Relaxed structures from a DFT study of gaseous BaF; name: barium monofluoride

They can include metastable forms and fragments. An ion may have rearranged or come apart. Learned potentials proposed many of the starting structures.

The neutral form of BaF (1 Ba and 1 F atoms, doublet), relaxed in ωB97X-D3(BJ):
2
pbc="F F F"
Ba 0.921 -0.209 -0.527
F -0.921 0.209 0.527

The cation of BaF (1 Ba and 1 F atoms, charge +1, singlet), relaxed in ωB97X-D3(BJ):
2
pbc="F F F"
Ba 0.878 -0.182 -0.531
F -0.878 0.182 0.531

The anion of BaF (1 Ba and 1 F atoms, charge -1, singlet), relaxed in ωB97X-D3(BJ):
2
pbc="F F F"
Ba 0.93 -0.235 -0.566
F -0.93 0.235 0.566
